Relaxed surfaces of TeO2 (Pbca)

Miller indices refer to the conventional cell with roughly a = 12.0 Å, b = 5.4 Å, c = 5.6 Å. A slab's termination, or an adsorbate's site, needn't be the most stable one. Unless it was free, the lattice is the bulk crystal's, which may come from another functional.

A (100) slab (16 O and 8 Te atoms), relaxed in r2SCAN+rVV10:
24
Lattice="5.3591 0 0 0 5.6102 0 0 0 24.3907" pbc="T T F"
O 3.754 0.417 7.183
O 4.285 3.222 7.183
Te 2.818 2.12 7.724
Te 5.221 4.925 7.724
O 0.736 0.961 8.798
O 1.943 3.767 8.798
O 3.391 1.84 9.514
O 4.648 4.645 9.514
Te 0.119 0.703 10.581
Te 2.561 3.508 10.581
O 1.132 2.375 11.179
O 1.547 5.18 11.179
O 3.812 2.375 13.211
O 4.227 5.18 13.211
Te 2.798 0.703 13.81
Te 5.24 3.508 13.81
O 0.711 1.84 14.877
O 1.968 4.645 14.877
O 3.416 0.961 15.592
O 4.623 3.767 15.592
Te 0.138 2.12 16.667
Te 2.541 4.925 16.667
O 1.074 0.417 17.208
O 1.605 3.222 17.208

A (610) slab (96 O and 48 Te atoms), relaxed in r2SCAN+rVV10:
144
Lattice="5.6102 0 0 0 34.3765 0 0 0 26.7167" pbc="T T F"
O 2.46 15.323 7.188
O 0.345 32.511 7.188
Te 0.752 16.403 7.322
Te 2.053 33.591 7.322
O 5.266 14.758 7.397
O 3.15 31.946 7.397
O 0.965 1.134 7.587
O 1.84 18.323 7.587
O 3.702 0.291 8.111
Te 3.578 14.122 8.147
O 4.713 17.479 8.111
Te 4.838 31.311 8.147
Te 0.772 2.251 9.035
O 2.433 10.219 8.968
Te 2.033 19.439 9.035
O 0.372 27.407 8.968
O 5.235 9.752 9.132
O 3.181 26.941 9.132
Te 0.741 11.309 9.179
Te 2.064 28.497 9.179
O 0.993 16.308 9.259
O 1.812 33.496 9.259
O 1.936 13.594 9.534
O 0.869 30.783 9.534
O 3.836 15.264 9.689
O 4.579 32.452 9.689
O 4.719 12.487 9.915
O 3.697 29.675 9.915
Te 3.471 0.109 9.959
Te 3.545 9.028 9.958
Te 4.944 17.297 9.959
Te 4.87 26.217 9.958
O 2.331 1.811 10.059
O 0.474 18.999 10.059
O 5.182 1.336 10.167
O 3.233 18.524 10.167
O 2.359 4.954 10.879
O 0.446 22.142 10.879
O 5.188 4.583 11.046
Te 0.708 6.128 11.046
Te 2.141 14.755 11.002
O 3.228 21.771 11.046
Te 2.097 23.316 11.046
Te 0.664 31.943 11.002
O 1.02 11.325 11.061
O 1.785 28.513 11.061
O 1.9 8.53 11.266
O 0.906 25.718 11.266
O 3.827 10.146 11.466
O 4.588 27.334 11.466
O 4.691 7.342 11.711
O 3.725 24.53 11.711
Te 4.961 12.459 11.8
Te 3.454 29.647 11.8
O 0.491 14.008 11.914
O 2.314 31.196 11.914
Te 3.499 3.88 11.979
O 3.307 13.635 12.039
Te 4.916 21.068 11.979
O 5.108 30.823 12.039
Te 2.142 9.709 12.737
Te 0.663 26.897 12.737
O 2.337 0.037 12.927
O 1.002 6.247 12.911
O 0.468 17.225 12.927
O 1.803 23.435 12.911
Te 0.67 1.182 13.117
O 3.269 16.82 13.084
Te 2.135 18.37 13.117
O 5.146 34.008 13.084
O 1.849 3.476 13.323
O 0.956 20.664 13.323
O 3.761 5.125 13.394
O 4.655 22.313 13.394
Te 4.94 7.419 13.6
O 0.464 8.97 13.633
Te 3.475 24.607 13.6
O 2.341 26.158 13.633
O 4.608 2.354 13.805
O 3.273 8.565 13.79
O 3.807 19.543 13.805
O 5.142 25.753 13.79
Te 4.947 16.081 13.98
Te 3.468 33.269 13.98
Te 2.111 4.721 14.737
O 0.502 12.155 14.677
Te 0.694 21.91 14.737
O 2.303 29.343 14.677
O 3.296 11.782 14.803
O 5.12 28.97 14.803
Te 2.156 13.331 14.917
Te 0.649 30.519 14.917
O 0.92 1.26 15.006
O 1.886 18.448 15.006
O 1.022 15.644 15.251
O 1.783 32.832 15.251
O 3.711 0.071 15.451
O 4.705 17.26 15.451
Te 4.903 2.473 15.671
O 0.423 4.018 15.671
Te 4.946 11.034 15.714
O 3.826 14.465 15.656
Te 3.513 19.661 15.671
O 2.382 21.207 15.671
Te 3.469 28.223 15.714
O 4.59 31.653 15.656
O 3.251 3.647 15.838
O 5.164 20.836 15.838
O 0.428 7.265 16.55
O 2.377 24.454 16.55
O 3.279 6.791 16.658
O 5.136 23.979 16.658
Te 2.139 8.492 16.758
O 1.914 13.303 16.801
Te 0.74 16.761 16.759
Te 0.666 25.68 16.758
O 0.891 30.491 16.801
Te 2.065 33.95 16.759
O 1.031 10.525 17.028
O 1.774 27.714 17.028
O 4.741 12.195 17.182
O 3.674 29.383 17.182
O 3.798 9.481 17.458
Te 3.546 14.481 17.538
O 4.617 26.67 17.458
Te 4.869 31.669 17.538
O 2.429 16.037 17.585
O 0.376 33.225 17.585
Te 4.838 6.35 17.681
O 5.238 15.57 17.749
Te 3.577 23.539 17.681
O 3.177 32.759 17.749
O 1.908 8.311 18.606
Te 0.772 11.667 18.57
O 0.897 25.499 18.606
Te 2.033 28.855 18.57
O 4.645 7.467 19.13
O 3.77 24.655 19.13
O 2.461 11.032 19.32
O 0.345 28.22 19.32
Te 3.557 9.387 19.394
Te 4.859 26.575 19.394
O 5.265 10.467 19.528
O 3.15 27.655 19.528
